Relaxed surfaces of SiGe2Co9 (Immm)

Miller indices refer to the conventional cell with roughly a = 4.0 Å, b = 5.6 Å, c = 11.9 Å. A slab's termination, or an adsorbate's site, needn't be the most stable one. Unless it was free, the lattice is the bulk crystal's, which may come from another functional.

A (123) slab with O added as an adsorbate (45 Co, 10 Ge, 1 O and 5 Si atoms, net moment 63.4 μB), relaxed in RPBE with the first 36 atoms held:
61
Lattice="6.9837 0 0 0.0133 9.8767 0 0 0 22.1561" pbc="T T F"
Ge 1.159 6.558 5.606
Ge 3.509 9.87 5.603
Co 1.171 1.638 5.817
Si 5.816 3.295 5.841
Co 3.495 4.914 5.803
Co 5.813 8.229 5.827
Co 5.837 0.852 5.878
Co 3.519 2.483 5.868
Co 1.134 4.077 5.871
Co 5.77 5.748 5.915
Co 3.542 7.36 5.9
Co 1.156 9.049 5.866
Co 2.356 0.78 7.847
Co 4.641 1.638 7.783
Co 6.97 2.462 7.829
Ge 2.335 3.271 7.835
Co 4.671 4.141 7.822
Co 0.015 4.926 7.779
Co 2.361 5.763 7.799
Si 4.656 6.585 7.834
Co 6.962 7.367 7.798
Co 2.327 8.211 7.756
Co 4.613 9.038 7.837
Ge 6.982 9.859 7.84
Co 5.765 0.812 9.832
Ge 5.813 3.289 9.844
Co 3.492 4.924 9.828
Co 5.802 5.766 9.793
Ge 1.171 6.56 9.812
Co 3.503 7.423 9.79
Co 5.813 8.231 9.802
Co 1.218 9.037 9.824
Si 3.498 9.863 9.828
Co 1.17 1.617 9.854
Co 3.48 2.425 9.866
Co 1.181 4.082 9.863
Co 2.372 0.808 11.808
Co 0.016 2.478 11.849
Si 2.335 3.265 11.807
Ge 4.635 6.566 11.826
Co 0.013 7.382 11.821
Co 4.627 9.05 11.828
Ge 6.987 9.87 11.792
Co 4.659 1.634 11.893
Co 4.6 4.094 11.879
Co 6.969 4.919 11.859
Co 2.294 5.712 11.864
Co 2.348 8.184 11.893
Co 3.429 2.501 13.745
Co 1.165 4.02 13.703
Co 1.155 9.029 13.73
Co 5.833 0.79 13.784
Co 1.167 1.6 13.817
Co 5.867 5.742 13.777
Co 3.572 7.445 13.834
Co 5.878 8.19 13.842
Si 1.092 6.579 13.884
Ge 3.48 0.025 14.041
Ge 5.784 3.28 14.045
Co 3.488 4.916 13.958
O 2.417 6.245 14.942

A (123) slab with O added as an adsorbate (45 Co, 10 Ge, 1 O and 5 Si atoms, net moment 63.5 μB), relaxed in RPBE with the first 36 atoms held:
61
Lattice="6.9837 0 0 0.0133 9.8767 0 0 0 22.1561" pbc="T T F"
Ge 1.159 6.558 5.606
Ge 3.509 9.87 5.603
Co 1.171 1.638 5.817
Si 5.816 3.295 5.841
Co 3.495 4.914 5.803
Co 5.813 8.229 5.827
Co 5.837 0.852 5.878
Co 3.519 2.483 5.868
Co 1.134 4.077 5.871
Co 5.77 5.748 5.915
Co 3.542 7.36 5.9
Co 1.156 9.049 5.866
Co 2.356 0.78 7.847
Co 4.641 1.638 7.783
Co 6.97 2.462 7.829
Ge 2.335 3.271 7.835
Co 4.671 4.141 7.822
Co 0.015 4.926 7.779
Co 2.361 5.763 7.799
Si 4.656 6.585 7.834
Co 6.962 7.367 7.798
Co 2.327 8.211 7.756
Co 4.613 9.038 7.837
Ge 6.982 9.859 7.84
Co 5.765 0.812 9.832
Ge 5.813 3.289 9.844
Co 3.492 4.924 9.828
Co 5.802 5.766 9.793
Ge 1.171 6.56 9.812
Co 3.503 7.423 9.79
Co 5.813 8.231 9.802
Co 1.218 9.037 9.824
Si 3.498 9.863 9.828
Co 1.17 1.617 9.854
Co 3.48 2.425 9.866
Co 1.181 4.082 9.863
Co 2.363 0.811 11.815
Co 0.027 2.458 11.844
Si 2.328 3.273 11.823
Ge 4.638 6.576 11.805
Co 6.965 7.366 11.831
Co 4.615 9.044 11.83
Ge 6.99 9.847 11.804
Co 4.651 1.638 11.893
Co 4.61 4.105 11.893
Co 6.962 4.908 11.862
Co 2.332 5.707 11.864
Co 2.332 8.204 11.851
Co 3.424 2.473 13.748
Co 1.18 4.083 13.729
Co 5.819 0.77 13.775
Co 1.167 1.594 13.83
Co 5.835 5.765 13.845
Si 1.118 6.541 13.775
Co 1.163 8.974 13.759
Co 3.436 7.358 13.853
Co 5.85 8.248 13.877
Ge 5.841 3.229 14.005
Co 3.447 4.89 13.991
Ge 3.475 9.848 14.037
O 4.383 6.178 15.006

A (123) slab with O added as an adsorbate (45 Co, 10 Ge, 1 O and 5 Si atoms, net moment 63 μB), relaxed in RPBE with the first 36 atoms held:
61
Lattice="6.9837 0 0 0.0133 9.8767 0 0 0 22.1561" pbc="T T F"
Ge 1.159 6.558 5.606
Ge 3.509 9.87 5.603
Co 1.171 1.638 5.817
Si 5.816 3.295 5.841
Co 3.495 4.914 5.803
Co 5.813 8.229 5.827
Co 5.837 0.852 5.878
Co 3.519 2.483 5.868
Co 1.134 4.077 5.871
Co 5.77 5.748 5.915
Co 3.542 7.36 5.9
Co 1.156 9.049 5.866
Co 2.356 0.78 7.847
Co 4.641 1.638 7.783
Co 6.97 2.462 7.829
Ge 2.335 3.271 7.835
Co 4.671 4.141 7.822
Co 0.015 4.926 7.779
Co 2.361 5.763 7.799
Si 4.656 6.585 7.834
Co 6.962 7.367 7.798
Co 2.327 8.211 7.756
Co 4.613 9.038 7.837
Ge 6.982 9.859 7.84
Co 5.765 0.812 9.832
Ge 5.813 3.289 9.844
Co 3.492 4.924 9.828
Co 5.802 5.766 9.793
Ge 1.171 6.56 9.812
Co 3.503 7.423 9.79
Co 5.813 8.231 9.802
Co 1.218 9.037 9.824
Si 3.498 9.863 9.828
Co 1.17 1.617 9.854
Co 3.48 2.425 9.866
Co 1.181 4.082 9.863
Co 2.373 0.817 11.827
Si 2.322 3.245 11.796
Ge 4.635 6.556 11.827
Co 6.977 7.395 11.812
Co 4.625 9.06 11.808
Ge 6.993 9.872 11.81
Co 4.651 1.638 11.896
Co 0.04 2.486 11.856
Co 4.594 4.071 11.887
Co 6.965 4.92 11.874
Co 2.315 5.669 11.857
Co 2.335 8.192 11.862
Co 5.79 0.809 13.779
Co 1.117 1.535 13.841
Co 3.373 2.502 13.797
Co 1.269 4.072 13.779
Co 5.882 5.773 13.775
Si 1.158 6.571 13.767
Co 3.464 7.394 13.778
Co 5.801 8.212 13.837
Co 1.14 8.985 13.765
Ge 3.455 0 14.038
Ge 5.881 3.283 13.999
Co 3.542 5.004 13.977
O 2.655 3.745 15.031

A (123) slab (45 Co, 10 Ge and 5 Si atoms, net moment 63.7 μB), relaxed in RPBE with the first 36 atoms held:
60
Lattice="6.9837 0 0 0.0133 9.8767 0 0 0 22.1561" pbc="T T F"
Ge 1.159 6.558 5.606
Ge 3.509 9.87 5.603
Co 1.171 1.638 5.817
Si 5.816 3.295 5.841
Co 3.495 4.914 5.803
Co 5.813 8.229 5.827
Co 5.837 0.852 5.878
Co 3.519 2.483 5.868
Co 1.134 4.077 5.871
Co 5.77 5.748 5.915
Co 3.542 7.36 5.9
Co 1.156 9.049 5.866
Co 2.356 0.78 7.847
Co 4.641 1.638 7.783
Co 6.97 2.462 7.829
Ge 2.335 3.271 7.835
Co 4.671 4.141 7.822
Co 0.015 4.926 7.779
Co 2.361 5.763 7.799
Si 4.656 6.585 7.834
Co 6.962 7.367 7.798
Co 2.327 8.211 7.756
Co 4.613 9.038 7.837
Ge 6.982 9.859 7.84
Co 5.765 0.812 9.832
Ge 5.813 3.289 9.844
Co 3.492 4.924 9.828
Co 5.802 5.766 9.793
Ge 1.171 6.56 9.812
Co 3.503 7.423 9.79
Co 5.813 8.231 9.802
Co 1.218 9.037 9.824
Si 3.498 9.863 9.828
Co 1.17 1.617 9.854
Co 3.48 2.425 9.866
Co 1.181 4.082 9.863
Co 2.366 0.806 11.818
Si 2.327 3.259 11.82
Co 2.307 5.702 11.832
Ge 4.646 6.571 11.82
Co 0.011 7.384 11.826
Co 4.624 9.06 11.81
Ge 6.995 9.864 11.817
Co 4.655 1.63 11.9
Co 0.019 2.479 11.859
Co 4.621 4.079 11.856
Co 6.966 4.919 11.878
Co 2.341 8.205 11.878
Co 1.216 4.095 13.739
Co 5.825 0.798 13.793
Co 1.165 1.613 13.831
Co 3.435 2.485 13.755
Co 3.484 4.935 13.845
Co 5.847 5.773 13.781
Si 1.167 6.549 13.811
Co 3.465 7.362 13.789
Co 5.806 8.214 13.838
Co 1.141 8.992 13.779
Ge 5.821 3.291 14.047
Ge 3.483 9.854 14.052
